Relaxed structures from a DFT study of O at the Σ5 (310)[001] symmetric tilt grain boundary in fcc Ir

They can include metastable forms and reference structures, such as a clean host or a free molecule. Learned potentials proposed many of the starting structures, and made any amorphous part.

A periodic cell (Ir176O), relaxed in r2SCAN with the first 24 atoms held:
177
Lattice="7.69 6.0794 0 -7.69 6.0794 0 0 0 27.5599" pbc="T T T"
Ir -0.961 2.527 0.591
Ir 2.884 2.526 0.591
Ir -0.961 8.606 0.591
Ir 2.884 8.606 0.591
Ir -6.729 6.672 1.089
Ir -2.884 6.672 1.089
Ir 0.961 6.672 1.089
Ir 4.806 6.672 1.089
Ir -4.806 4.866 1.811
Ir -0.961 4.866 1.811
Ir 2.884 4.866 1.811
Ir -0.961 10.945 1.811
Ir -0.961 1.826 25.749
Ir -4.806 7.905 25.749
Ir -0.961 7.905 25.749
Ir 2.884 7.905 25.749
Ir -2.884 3.633 26.471
Ir 0.961 3.632 26.471
Ir -2.884 9.712 26.471
Ir 0.961 9.712 26.471
Ir -4.806 5.566 26.968
Ir -0.961 5.566 26.968
Ir 2.884 5.566 26.968
Ir 6.729 5.566 26.968
Ir -2.885 3.009 2.312
Ir 0.961 3.01 2.311
Ir -2.885 9.091 2.31
Ir 0.961 9.09 2.311
Ir -0.962 1.213 2.909
Ir -4.809 7.294 2.909
Ir -0.964 7.295 2.904
Ir 2.882 7.293 2.908
Ir -6.733 5.436 3.536
Ir -2.889 5.436 3.535
Ir 0.957 5.435 3.541
Ir 4.802 5.434 3.536
Ir -0.967 3.619 4.182
Ir 2.878 3.62 4.181
Ir -0.966 9.698 4.18
Ir 2.878 9.698 4.178
Ir 0.957 7.883 4.747
Ir 4.803 7.882 4.747
Ir 0.955 1.804 4.75
Ir -2.89 7.886 4.75
Ir -4.813 6.051 5.348
Ir -0.963 6.052 5.341
Ir 2.882 6.049 5.352
Ir 6.723 6.049 5.352
Ir -2.89 4.233 5.965
Ir 0.95 4.229 5.97
Ir 4.799 4.229 5.97
Ir 0.955 10.309 5.966
Ir -0.969 2.377 6.596
Ir 2.87 2.382 6.598
Ir -0.97 8.465 6.59
Ir 2.882 8.47 6.592
Ir -6.74 6.665 7.167
Ir -2.889 6.666 7.154
Ir 0.961 6.667 7.166
Ir 4.797 6.662 7.165
Ir -4.818 4.826 7.785
Ir -0.971 4.818 7.785
Ir 2.875 4.816 7.79
Ir -0.972 10.896 7.79
Ir -2.894 3 8.398
Ir 0.943 3.004 8.418
Ir -2.9 9.072 8.402
Ir 0.949 9.085 8.397
Ir -0.979 1.17 9.038
Ir 2.871 7.249 9.002
Ir -4.831 7.254 9.021
Ir -0.972 7.254 9.011
Ir -6.747 5.435 9.579
Ir -2.887 5.443 9.558
Ir 0.941 5.426 9.561
Ir 4.797 5.434 9.589
Ir 2.879 3.623 10.211
Ir -1.048 3.654 10.202
Ir -0.972 9.67 10.212
Ir 2.876 9.684 10.205
Ir 0.946 7.827 10.842
Ir 4.793 7.851 10.847
Ir 0.98 1.685 10.883
Ir -2.895 7.834 10.855
Ir -4.788 6.032 11.415
Ir 6.706 5.983 11.438
Ir 2.858 6.051 11.419
Ir -0.974 6.045 11.458
Ir 4.788 4.168 11.935
Ir 0.953 10.237 11.924
O -0.33 2.811 12.005
Ir -2.967 4.227 11.952
Ir 1.062 4.291 12.013
Ir 2.89 2.383 12.732
Ir -0.97 8.478 12.692
Ir 2.893 8.469 12.673
Ir -6.631 6.401 13.19
Ir -2.888 6.543 13.195
Ir 4.712 6.455 13.162
Ir 0.966 6.574 13.191
Ir -0.954 1.874 13.794
Ir -2.92 3.655 14.365
Ir 1.046 3.655 14.43
Ir -2.875 9.677 14.369
Ir 0.965 9.671 14.361
Ir -4.804 5.535 14.926
Ir 2.896 5.548 14.921
Ir 6.728 5.508 14.87
Ir -0.95 5.552 14.872
Ir 4.831 7.371 15.537
Ir 0.97 1.275 15.555
Ir -2.875 7.338 15.589
Ir 0.965 7.338 15.591
Ir 2.916 3.102 16.132
Ir -0.954 3.156 16.111
Ir -0.956 9.179 16.104
Ir 2.878 9.178 16.111
Ir -2.878 4.908 16.721
Ir 0.969 4.918 16.736
Ir 4.817 4.905 16.709
Ir 0.963 10.976 16.709
Ir -4.804 6.75 17.325
Ir -0.957 6.734 17.34
Ir 6.736 6.747 17.337
Ir 2.894 6.754 17.326
Ir -2.875 2.481 17.969
Ir 0.969 2.483 17.975
Ir -2.874 8.562 17.971
Ir 0.969 8.562 17.969
Ir -4.803 4.294 18.545
Ir -0.956 10.367 18.542
Ir -0.956 4.286 18.563
Ir 2.894 4.297 18.552
Ir -6.726 6.12 19.142
Ir 4.813 6.122 19.142
Ir -2.869 6.117 19.163
Ir 0.957 6.118 19.166
Ir -0.956 1.852 19.764
Ir -4.802 7.928 19.764
Ir -0.954 7.934 19.768
Ir 2.892 7.93 19.763
Ir -2.88 3.69 20.389
Ir 0.967 3.689 20.393
Ir -2.881 9.769 20.391
Ir 0.967 9.768 20.39
Ir -4.803 5.484 20.96
Ir -0.954 5.492 20.977
Ir 2.89 5.486 20.963
Ir 6.734 5.481 20.96
Ir 0.964 1.24 21.588
Ir -2.883 7.324 21.591
Ir 0.969 7.326 21.594
Ir 4.81 7.32 21.588
Ir -0.956 3.052 22.205
Ir 2.888 3.056 22.208
Ir -0.956 9.133 22.208
Ir 2.889 9.136 22.209
Ir -2.878 4.882 22.809
Ir 0.964 4.883 22.81
Ir 4.81 4.881 22.809
Ir 0.965 10.961 22.808
Ir -4.804 6.691 23.375
Ir -0.959 6.694 23.382
Ir 2.886 6.693 23.377
Ir 6.731 6.692 23.374
Ir -2.881 2.422 24.023
Ir 0.963 2.421 24.023
Ir -2.882 8.503 24.027
Ir 0.964 8.504 24.029
Ir -0.958 4.27 24.65
Ir -0.959 10.351 24.648
Ir -4.804 4.271 24.651
Ir 2.887 4.27 24.65
Ir -6.727 6.065 25.247
Ir -2.882 6.064 25.248
Ir 0.964 6.063 25.248
Ir 4.809 6.064 25.247

A periodic cell (Ir176O), relaxed in r2SCAN with the first 24 atoms held:
177
Lattice="7.69 6.0794 0 -7.69 6.0794 0 0 0 27.5599" pbc="T T T"
Ir -0.961 2.527 0.591
Ir 2.884 2.526 0.591
Ir -0.961 8.606 0.591
Ir 2.884 8.606 0.591
Ir -6.729 6.672 1.089
Ir -2.884 6.672 1.089
Ir 0.961 6.672 1.089
Ir 4.806 6.672 1.089
Ir -4.806 4.866 1.811
Ir -0.961 4.866 1.811
Ir 2.884 4.866 1.811
Ir -0.961 10.945 1.811
Ir -0.961 1.826 25.749
Ir -4.806 7.905 25.749
Ir -0.961 7.905 25.749
Ir 2.884 7.905 25.749
Ir -2.884 3.633 26.471
Ir 0.961 3.632 26.471
Ir -2.884 9.712 26.471
Ir 0.961 9.712 26.471
Ir -4.806 5.566 26.968
Ir -0.961 5.566 26.968
Ir 2.884 5.566 26.968
Ir 6.729 5.566 26.968
Ir -2.884 3.011 2.308
Ir 0.962 3.01 2.311
Ir -2.883 9.09 2.31
Ir 0.963 9.091 2.308
Ir -0.962 1.214 2.909
Ir -4.806 7.293 2.909
Ir -0.961 7.293 2.909
Ir 2.884 7.293 2.907
Ir -6.73 5.436 3.537
Ir -2.886 5.437 3.536
Ir 0.957 5.437 3.533
Ir 4.807 5.437 3.533
Ir -0.967 3.619 4.179
Ir 2.882 3.622 4.179
Ir -0.96 9.698 4.179
Ir 2.882 9.7 4.177
Ir 0.96 1.805 4.747
Ir -2.885 7.884 4.747
Ir 0.965 7.884 4.746
Ir 4.801 7.884 4.746
Ir 2.883 6.05 5.348
Ir -0.965 6.051 5.347
Ir 6.73 6.051 5.347
Ir -4.807 6.05 5.35
Ir -2.889 4.231 5.969
Ir 0.956 4.232 5.961
Ir 4.808 4.232 5.961
Ir 0.962 10.31 5.969
Ir -0.964 2.388 6.588
Ir 2.882 2.378 6.589
Ir -0.962 8.467 6.587
Ir 2.882 8.468 6.59
Ir -6.732 6.664 7.164
Ir -2.885 6.664 7.165
Ir 0.948 6.671 7.167
Ir 4.815 6.671 7.167
Ir -4.809 4.822 7.795
Ir -0.968 4.817 7.789
Ir 2.882 4.828 7.755
Ir -0.959 10.896 7.789
Ir -2.885 3.005 8.407
Ir 0.956 2.998 8.395
Ir -2.884 9.078 8.396
Ir 0.955 9.084 8.406
Ir -0.967 1.169 9.006
Ir -4.81 7.249 9.034
Ir -0.961 7.249 9.005
Ir 2.881 7.267 9
Ir 0.967 5.436 9.546
Ir 4.795 5.436 9.546
Ir -6.726 5.434 9.59
Ir -2.892 5.434 9.59
Ir 2.882 3.63 10.121
Ir -0.941 3.615 10.23
Ir -0.986 9.695 10.229
Ir 2.88 9.687 10.225
Ir 0.941 1.749 10.839
Ir -2.873 7.828 10.839
Ir 0.955 7.835 10.854
Ir 4.806 7.834 10.853
Ir -0.921 6.013 11.439
Ir 6.679 6.012 11.441
Ir -4.81 6.056 11.443
Ir 2.879 6.081 11.403
Ir -2.873 4.173 11.935
Ir 1.019 4.187 11.933
Ir 4.74 4.188 11.934
Ir 0.939 10.254 11.936
O 2.878 3.439 12.62
Ir -0.954 2.38 12.677
Ir -0.977 8.458 12.677
Ir 2.881 8.48 12.69
Ir -6.825 6.457 13.167
Ir -2.793 6.453 13.168
Ir 0.972 6.536 13.191
Ir 4.788 6.537 13.192
Ir -4.807 7.938 13.837
Ir -2.9 3.588 14.369
Ir 0.841 3.647 14.406
Ir -2.769 9.725 14.406
Ir 0.975 9.667 14.369
Ir -4.81 5.511 14.854
Ir -0.978 5.532 14.919
Ir 6.739 5.531 14.918
Ir 2.88 5.576 14.903
Ir 0.955 1.272 15.559
Ir 0.957 7.334 15.59
Ir 4.803 7.335 15.59
Ir -2.887 7.35 15.559
Ir -0.996 3.097 16.131
Ir 2.881 3.171 16.113
Ir -0.933 9.176 16.131
Ir 2.881 9.152 16.123
Ir -2.9 4.895 16.711
Ir 0.951 4.909 16.734
Ir 4.81 4.91 16.733
Ir 0.97 10.974 16.71
Ir -4.809 6.746 17.338
Ir -0.968 6.746 17.327
Ir 6.731 6.747 17.327
Ir 2.881 6.731 17.351
Ir -2.884 2.477 17.977
Ir 0.964 2.482 17.972
Ir -2.889 8.561 17.972
Ir 0.96 8.556 17.977
Ir -4.809 4.281 18.545
Ir -0.971 4.292 18.554
Ir 2.881 4.29 18.568
Ir -0.955 10.372 18.554
Ir -6.727 6.118 19.143
Ir -2.891 6.118 19.143
Ir 0.967 6.115 19.171
Ir 4.796 6.115 19.171
Ir -0.957 1.847 19.766
Ir -4.808 7.927 19.765
Ir -0.967 7.926 19.766
Ir 2.883 7.929 19.775
Ir -2.884 3.685 20.395
Ir 0.959 3.689 20.392
Ir -2.884 9.768 20.392
Ir 0.958 9.765 20.394
Ir -4.807 5.477 20.962
Ir -0.965 5.483 20.963
Ir 2.883 5.489 20.985
Ir 6.73 5.483 20.965
Ir 0.962 1.238 21.589
Ir -2.886 7.317 21.589
Ir 0.956 7.323 21.596
Ir 4.809 7.323 21.596
Ir -0.959 3.054 22.21
Ir 2.884 3.05 22.206
Ir -0.963 9.133 22.21
Ir 2.885 9.132 22.212
Ir -2.884 4.879 22.81
Ir 0.962 4.881 22.812
Ir 4.805 4.881 22.811
Ir 0.961 10.959 22.81
Ir -4.808 6.69 23.376
Ir -0.964 6.691 23.378
Ir 2.882 6.693 23.384
Ir 6.728 6.691 23.378
Ir -2.883 2.423 24.03
Ir 0.961 2.42 24.024
Ir -2.884 8.499 24.024
Ir 0.961 8.503 24.029
Ir -4.806 4.271 24.651
Ir -0.961 4.27 24.651
Ir 2.885 4.269 24.65
Ir -0.96 10.348 24.651
Ir -6.728 6.064 25.248
Ir -2.883 6.064 25.248
Ir 0.962 6.063 25.25
Ir 4.808 6.062 25.249

A periodic cell (Ir176O), relaxed in r2SCAN with the first 24 atoms held:
177
Lattice="7.69 6.0794 0 -7.69 6.0794 0 0 0 27.5599" pbc="T T T"
Ir -0.961 2.527 0.591
Ir 2.884 2.526 0.591
Ir -0.961 8.606 0.591
Ir 2.884 8.606 0.591
Ir -6.729 6.672 1.089
Ir -2.884 6.672 1.089
Ir 0.961 6.672 1.089
Ir 4.806 6.672 1.089
Ir -4.806 4.866 1.811
Ir -0.961 4.866 1.811
Ir 2.884 4.866 1.811
Ir -0.961 10.945 1.811
Ir -0.961 1.826 25.749
Ir -4.806 7.905 25.749
Ir -0.961 7.905 25.749
Ir 2.884 7.905 25.749
Ir -2.884 3.633 26.471
Ir 0.961 3.632 26.471
Ir -2.884 9.712 26.471
Ir 0.961 9.712 26.471
Ir -4.806 5.566 26.968
Ir -0.961 5.566 26.968
Ir 2.884 5.566 26.968
Ir 6.729 5.566 26.968
Ir -2.884 3.028 2.308
Ir 0.961 3.028 2.309
Ir -2.884 9.105 2.311
Ir 0.961 9.104 2.31
Ir -0.963 1.233 2.907
Ir -4.808 7.313 2.909
Ir -0.963 7.312 2.91
Ir 2.884 7.311 2.909
Ir -6.733 5.466 3.53
Ir -2.887 5.466 3.532
Ir 0.958 5.464 3.535
Ir 4.803 5.464 3.535
Ir -0.967 3.656 4.182
Ir 2.878 3.653 4.183
Ir -0.966 9.733 4.182
Ir 2.881 9.737 4.173
Ir 0.956 1.848 4.747
Ir -2.888 7.923 4.749
Ir 4.802 7.926 4.744
Ir 0.957 7.924 4.752
Ir -4.812 6.1 5.347
Ir 6.724 6.1 5.344
Ir -0.965 6.098 5.355
Ir 2.878 6.094 5.352
Ir -2.888 4.289 5.969
Ir 0.954 4.283 5.974
Ir 4.798 4.285 5.968
Ir 0.959 10.368 5.961
Ir -0.969 2.449 6.593
Ir 2.876 2.445 6.598
Ir -0.973 8.529 6.598
Ir 2.874 8.536 6.572
Ir -6.742 6.733 7.159
Ir -2.889 6.736 7.17
Ir 0.957 6.729 7.169
Ir 4.795 6.737 7.16
Ir -4.811 4.901 7.788
Ir -0.967 4.892 7.801
Ir 2.873 4.89 7.796
Ir -0.975 10.983 7.782
Ir -2.901 3.083 8.392
Ir 0.953 3.084 8.418
Ir -2.896 9.161 8.41
Ir 0.952 9.178 8.38
Ir -0.968 1.26 9.005
Ir -4.819 7.326 9.011
Ir -0.968 7.332 9.017
Ir 2.868 7.343 8.991
Ir -6.74 5.529 9.581
Ir -2.886 5.523 9.585
Ir 0.959 5.521 9.613
Ir 4.793 5.534 9.575
Ir -0.973 3.719 10.234
Ir 2.87 3.71 10.239
Ir -0.978 9.805 10.207
Ir 2.874 9.798 10.221
Ir 0.953 1.849 10.845
Ir 0.956 7.965 10.788
Ir 4.803 7.968 10.835
Ir -2.913 7.948 10.853
Ir 6.723 6.142 11.444
Ir 2.961 6.224 11.385
Ir -4.819 6.131 11.452
Ir -0.948 6.158 11.463
Ir 0.872 4.195 12.024
Ir -2.889 4.31 11.973
Ir 4.771 4.332 11.962
Ir 0.944 10.386 11.963
Ir -1.081 8.646 12.603
Ir -0.991 2.464 12.663
Ir 2.877 2.452 12.674
Ir 2.893 8.622 12.657
O 2.01 5.542 13.047
Ir -6.74 6.627 13.199
Ir -2.9 6.629 13.186
Ir 4.838 6.656 13.194
Ir 0.723 7.1 13.295
Ir 0.927 3.393 14.408
Ir -2.878 3.499 14.373
Ir -2.881 9.569 14.368
Ir 0.946 9.552 14.375
Ir -4.815 5.413 14.864
Ir -0.948 5.421 14.874
Ir 2.968 5.383 14.911
Ir 6.739 5.421 14.871
Ir 0.958 1.118 15.633
Ir -2.879 7.23 15.607
Ir 4.824 7.243 15.619
Ir 0.996 7.196 15.7
Ir -0.973 2.991 16.134
Ir 2.888 2.965 16.124
Ir -0.97 9.089 16.136
Ir 2.888 9.073 16.115
Ir -2.882 4.802 16.698
Ir 0.965 4.783 16.704
Ir 4.799 4.792 16.702
Ir 0.962 10.862 16.705
Ir -4.8 6.644 17.339
Ir -0.964 6.65 17.343
Ir 2.915 6.643 17.358
Ir 6.729 6.64 17.351
Ir -2.881 2.385 17.991
Ir 0.965 2.38 17.987
Ir -2.875 8.463 17.985
Ir 0.972 8.476 18.001
Ir -0.959 4.203 18.548
Ir -4.799 4.205 18.55
Ir 2.885 4.198 18.553
Ir -0.954 10.283 18.561
Ir -6.725 6.031 19.161
Ir -2.885 6.035 19.156
Ir 0.965 6.035 19.156
Ir 4.817 6.029 19.167
Ir -0.956 1.776 19.773
Ir -4.802 7.853 19.772
Ir -0.956 7.854 19.774
Ir 2.891 7.854 19.783
Ir -2.879 3.623 20.398
Ir 0.963 3.621 20.395
Ir -2.881 9.7 20.399
Ir 0.97 9.698 20.404
Ir -4.801 5.419 20.971
Ir -0.958 5.42 20.968
Ir 2.886 5.418 20.969
Ir 6.738 5.418 20.974
Ir 0.963 1.187 21.594
Ir -2.881 7.265 21.593
Ir 0.964 7.264 21.594
Ir 4.81 7.265 21.595
Ir -0.957 3.006 22.212
Ir 2.888 3.006 22.21
Ir -0.957 9.085 22.213
Ir 2.887 9.087 22.214
Ir -2.879 4.841 22.814
Ir 0.964 4.84 22.814
Ir 4.809 4.84 22.813
Ir 0.965 10.922 22.818
Ir -4.805 6.655 23.381
Ir -0.961 6.656 23.381
Ir 2.884 6.656 23.381
Ir 6.73 6.658 23.383
Ir -2.882 2.394 24.024
Ir 0.962 2.393 24.024
Ir -2.883 8.473 24.024
Ir 0.963 8.472 24.025
Ir -4.803 4.251 24.652
Ir -0.959 4.251 24.652
Ir 2.886 4.25 24.651
Ir -0.959 10.331 24.651
Ir -2.882 6.048 25.25
Ir 0.963 6.048 25.249
Ir 4.808 6.048 25.249
Ir -6.727 6.049 25.252

A periodic cell (Ir176O), relaxed in r2SCAN with the first 24 atoms held:
177
Lattice="7.69 6.0794 0 -7.69 6.0794 0 0 0 27.5599" pbc="T T T"
Ir -0.961 2.527 0.591
Ir 2.884 2.526 0.591
Ir -0.961 8.606 0.591
Ir 2.884 8.606 0.591
Ir -6.729 6.672 1.089
Ir -2.884 6.672 1.089
Ir 0.961 6.672 1.089
Ir 4.806 6.672 1.089
Ir -4.806 4.866 1.811
Ir -0.961 4.866 1.811
Ir 2.884 4.866 1.811
Ir -0.961 10.945 1.811
Ir -0.961 1.826 25.749
Ir -4.806 7.905 25.749
Ir -0.961 7.905 25.749
Ir 2.884 7.905 25.749
Ir -2.884 3.633 26.471
Ir 0.961 3.632 26.471
Ir -2.884 9.712 26.471
Ir 0.961 9.712 26.471
Ir -4.806 5.566 26.968
Ir -0.961 5.566 26.968
Ir 2.884 5.566 26.968
Ir 6.729 5.566 26.968
Ir -2.884 3.022 2.311
Ir 0.962 3.022 2.311
Ir -2.883 9.1 2.31
Ir 0.962 9.101 2.311
Ir -0.962 1.227 2.91
Ir -4.809 7.306 2.91
Ir -0.96 7.306 2.91
Ir 2.883 7.306 2.91
Ir -6.731 5.456 3.537
Ir -2.886 5.457 3.535
Ir 0.959 5.457 3.535
Ir 4.804 5.457 3.533
Ir -0.964 3.646 4.184
Ir 2.881 3.646 4.179
Ir -0.964 9.724 4.182
Ir 2.88 9.724 4.184
Ir 0.957 1.835 4.747
Ir -2.887 7.917 4.745
Ir 0.961 7.912 4.749
Ir 4.803 7.914 4.75
Ir -4.81 6.082 5.353
Ir -0.964 6.085 5.353
Ir 2.883 6.084 5.351
Ir 6.724 6.086 5.351
Ir -2.887 4.267 5.971
Ir 0.959 4.272 5.969
Ir 4.804 4.272 5.965
Ir 0.956 10.35 5.972
Ir -0.967 2.433 6.598
Ir 2.882 2.432 6.587
Ir -0.958 8.512 6.597
Ir 2.879 8.51 6.6
Ir -6.74 6.717 7.167
Ir -2.885 6.715 7.155
Ir 0.96 6.714 7.167
Ir 4.802 6.718 7.169
Ir -4.81 4.879 7.789
Ir -0.964 4.873 7.794
Ir 2.881 4.879 7.791
Ir -0.968 10.961 7.791
Ir -2.896 3.065 8.424
Ir 0.969 3.058 8.394
Ir -2.887 9.147 8.397
Ir 0.954 9.145 8.416
Ir -0.975 1.242 9.015
Ir -4.804 7.309 8.983
Ir -0.962 7.312 9.005
Ir 2.881 7.316 9.021
Ir -6.733 5.505 9.588
Ir -2.888 5.503 9.576
Ir 0.961 5.496 9.582
Ir 4.793 5.507 9.589
Ir -0.966 3.69 10.233
Ir 2.879 3.67 10.213
Ir -0.983 9.768 10.213
Ir 2.871 9.781 10.232
Ir 0.958 1.833 10.837
Ir -2.89 7.934 10.829
Ir 0.946 7.904 10.844
Ir 4.788 7.935 10.87
Ir -0.961 6.129 11.44
Ir -4.816 6.176 11.415
Ir 2.875 6.115 11.459
Ir 6.712 6.114 11.451
Ir 0.961 4.263 11.96
Ir 4.789 4.279 11.964
Ir -2.824 4.379 11.971
Ir 0.902 10.357 11.959
Ir -0.914 2.42 12.652
Ir 2.869 2.49 12.671
Ir 2.733 8.465 12.683
Ir -0.96 8.565 12.663
Ir -6.747 6.609 13.176
Ir 0.939 6.575 13.189
Ir 4.8 6.617 13.202
Ir -2.869 6.721 13.184
O -4.206 4.138 13.405
Ir -2.669 3.343 14.378
Ir 0.97 3.53 14.373
Ir -2.889 9.596 14.367
Ir 0.893 9.603 14.394
Ir -0.969 5.445 14.875
Ir -4.898 5.529 14.866
Ir 2.889 5.454 14.879
Ir 6.713 5.451 14.886
Ir 0.956 1.191 15.609
Ir 4.815 7.216 15.646
Ir -2.883 7.257 15.611
Ir 0.943 7.257 15.598
Ir 2.883 3.035 16.111
Ir -0.984 9.097 16.125
Ir 2.881 9.091 16.141
Ir -0.915 3.024 16.167
Ir -2.901 4.823 16.691
Ir 0.966 4.827 16.71
Ir 4.8 4.809 16.714
Ir 0.942 10.901 16.717
Ir -4.812 6.671 17.317
Ir -0.968 6.668 17.333
Ir 2.875 6.676 17.333
Ir 6.737 6.671 17.353
Ir -2.881 2.415 17.977
Ir 0.982 2.407 18
Ir -2.891 8.484 17.987
Ir 0.96 8.491 17.974
Ir -4.807 4.227 18.544
Ir -0.957 4.229 18.555
Ir 2.882 4.227 18.551
Ir -0.965 10.303 18.552
Ir -2.888 6.055 19.147
Ir -6.725 6.058 19.16
Ir 0.958 6.059 19.154
Ir 4.804 6.058 19.152
Ir -0.959 1.795 19.774
Ir -4.801 7.873 19.785
Ir -0.959 7.875 19.766
Ir 2.883 7.876 19.768
Ir -2.882 3.64 20.393
Ir 0.96 3.642 20.396
Ir -2.885 9.718 20.394
Ir 0.961 9.718 20.396
Ir -4.805 5.434 20.967
Ir -0.963 5.441 20.971
Ir 2.884 5.437 20.967
Ir 6.728 5.437 20.966
Ir 0.961 1.202 21.595
Ir -2.884 7.279 21.588
Ir 0.961 7.281 21.591
Ir 4.804 7.281 21.591
Ir -0.961 3.02 22.211
Ir 2.884 3.023 22.216
Ir -0.96 9.098 22.209
Ir 2.886 9.099 22.208
Ir -2.882 4.852 22.813
Ir 0.96 4.855 22.812
Ir 4.807 4.852 22.811
Ir 0.962 10.931 22.811
Ir -4.807 6.667 23.379
Ir -0.961 6.668 23.382
Ir 2.882 6.666 23.379
Ir 6.727 6.666 23.38
Ir -2.884 2.401 24.023
Ir 0.961 2.402 24.025
Ir -2.882 8.481 24.025
Ir 0.961 8.481 24.024
Ir 2.884 4.256 24.649
Ir -0.96 10.336 24.649
Ir -4.805 4.256 24.65
Ir -0.961 4.257 24.651
Ir -6.728 6.052 25.247
Ir -2.883 6.053 25.249
Ir 4.807 6.052 25.249
Ir 0.963 6.052 25.251

A periodic cell (Ir176O), relaxed in r2SCAN with the first 24 atoms held:
177
Lattice="7.69 6.0794 0 -7.69 6.0794 0 0 0 27.5599" pbc="T T T"
Ir -0.961 2.527 0.591
Ir 2.884 2.526 0.591
Ir -0.961 8.606 0.591
Ir 2.884 8.606 0.591
Ir -6.729 6.672 1.089
Ir -2.884 6.672 1.089
Ir 0.961 6.672 1.089
Ir 4.806 6.672 1.089
Ir -4.806 4.866 1.811
Ir -0.961 4.866 1.811
Ir 2.884 4.866 1.811
Ir -0.961 10.945 1.811
Ir -0.961 1.826 25.749
Ir -4.806 7.905 25.749
Ir -0.961 7.905 25.749
Ir 2.884 7.905 25.749
Ir -2.884 3.633 26.471
Ir 0.961 3.632 26.471
Ir -2.884 9.712 26.471
Ir 0.961 9.712 26.471
Ir -4.806 5.566 26.968
Ir -0.961 5.566 26.968
Ir 2.884 5.566 26.968
Ir 6.729 5.566 26.968
Ir -2.886 3.023 2.309
Ir 0.96 3.022 2.311
Ir -2.886 9.101 2.309
Ir 0.959 9.101 2.308
Ir -0.966 1.228 2.909
Ir -4.81 7.306 2.908
Ir -0.966 7.306 2.908
Ir 2.881 7.306 2.908
Ir -6.737 5.457 3.532
Ir -2.891 5.456 3.533
Ir 0.954 5.455 3.534
Ir 4.799 5.455 3.535
Ir -0.972 3.644 4.182
Ir 2.874 3.643 4.182
Ir -0.972 9.724 4.178
Ir 2.873 9.725 4.177
Ir 0.951 1.833 4.748
Ir -2.893 7.912 4.748
Ir 0.952 7.915 4.742
Ir 4.795 7.914 4.747
Ir -4.819 6.084 5.348
Ir -0.973 6.083 5.349
Ir 2.872 6.08 5.349
Ir 6.717 6.085 5.349
Ir -2.9 4.27 5.967
Ir 0.948 4.267 5.969
Ir 4.794 4.268 5.969
Ir 0.946 10.351 5.961
Ir -0.978 2.429 6.594
Ir 2.869 2.427 6.596
Ir -0.98 8.512 6.59
Ir 2.861 8.51 6.585
Ir -6.747 6.713 7.164
Ir -2.901 6.713 7.163
Ir 0.941 6.712 7.153
Ir 4.789 6.715 7.161
Ir -4.828 4.877 7.787
Ir -0.98 4.87 7.787
Ir 2.866 4.872 7.787
Ir -0.98 10.957 7.791
Ir -2.916 3.057 8.393
Ir 0.944 3.057 8.41
Ir -2.903 9.14 8.412
Ir 0.937 9.144 8.396
Ir -0.981 1.23 9.009
Ir -4.826 7.305 9.011
Ir -0.986 7.313 8.997
Ir 2.852 7.316 8.985
Ir -6.751 5.499 9.584
Ir -2.904 5.491 9.576
Ir 0.938 5.5 9.574
Ir 4.779 5.5 9.585
Ir -0.983 3.68 10.221
Ir 2.874 3.688 10.226
Ir -0.984 9.77 10.225
Ir 2.862 9.766 10.22
Ir 0.942 1.827 10.844
Ir 0.929 7.935 10.827
Ir 4.783 7.916 10.838
Ir -2.912 7.92 10.852
Ir -1.025 6.127 11.409
Ir 2.864 6.175 11.392
Ir -4.835 6.1 11.45
Ir 6.702 6.106 11.456
Ir 0.891 4.249 11.916
Ir -2.913 4.267 11.968
Ir 4.757 4.286 11.974
Ir 0.933 10.353 11.968
Ir -1.02 2.432 12.649
Ir 2.892 2.388 12.662
Ir -0.999 8.561 12.654
Ir 2.87 8.56 12.67
Ir 0.83 6.703 13.145
Ir -6.746 6.611 13.195
Ir -2.903 6.594 13.185
Ir 4.792 6.623 13.19
O 1.846 4.964 13.646
Ir 0.825 3.379 14.342
Ir -2.877 3.522 14.377
Ir -2.862 9.604 14.379
Ir 0.975 9.583 14.368
Ir -4.802 5.45 14.878
Ir -0.971 5.45 14.884
Ir 6.759 5.448 14.876
Ir 3.104 5.536 15.025
Ir 0.971 1.153 15.631
Ir -2.87 7.26 15.597
Ir 0.987 7.258 15.608
Ir 4.867 7.293 15.632
Ir 2.894 3.018 16.111
Ir -0.941 9.106 16.113
Ir 2.896 9.11 16.112
Ir -0.966 3.028 16.151
Ir -2.876 4.826 16.709
Ir 0.995 4.83 16.707
Ir 4.861 4.812 16.742
Ir 0.975 10.883 16.705
Ir -4.789 6.673 17.333
Ir -0.942 6.674 17.323
Ir 2.92 6.693 17.361
Ir 6.754 6.674 17.359
Ir -2.868 2.422 18.002
Ir 0.98 2.414 17.98
Ir -2.865 8.491 17.977
Ir 0.985 8.488 17.989
Ir 2.897 4.226 18.546
Ir -4.791 4.229 18.552
Ir -0.945 4.232 18.551
Ir -0.934 10.299 18.561
Ir 0.98 6.062 19.15
Ir -6.71 6.054 19.155
Ir -2.87 6.06 19.152
Ir 4.825 6.061 19.169
Ir -0.943 1.799 19.777
Ir -4.79 7.875 19.768
Ir -0.95 7.875 19.767
Ir 2.898 7.884 19.794
Ir -2.869 3.643 20.401
Ir 0.972 3.641 20.394
Ir -2.872 9.719 20.397
Ir 0.982 9.716 20.404
Ir -4.791 5.438 20.969
Ir -0.947 5.441 20.967
Ir 2.895 5.436 20.969
Ir 6.744 5.435 20.969
Ir 0.972 1.201 21.592
Ir -2.873 7.28 21.591
Ir 0.97 7.28 21.591
Ir 4.817 7.282 21.597
Ir -0.95 3.02 22.212
Ir 2.893 3.019 22.208
Ir -0.949 9.099 22.21
Ir 2.897 9.104 22.224
Ir -2.873 4.854 22.816
Ir 0.969 4.851 22.813
Ir 4.814 4.851 22.812
Ir 0.971 10.933 22.815
Ir -4.799 6.666 23.38
Ir -0.955 6.668 23.381
Ir 2.889 6.666 23.381
Ir 6.735 6.666 23.381
Ir -2.878 2.403 24.027
Ir 0.966 2.401 24.024
Ir -2.879 8.48 24.024
Ir 0.966 8.481 24.027
Ir -0.956 10.336 24.65
Ir -4.8 4.257 24.653
Ir -0.956 4.257 24.652
Ir 2.889 4.255 24.65
Ir 0.965 6.052 25.249
Ir 4.81 6.052 25.248
Ir -6.725 6.053 25.25
Ir -2.88 6.054 25.252
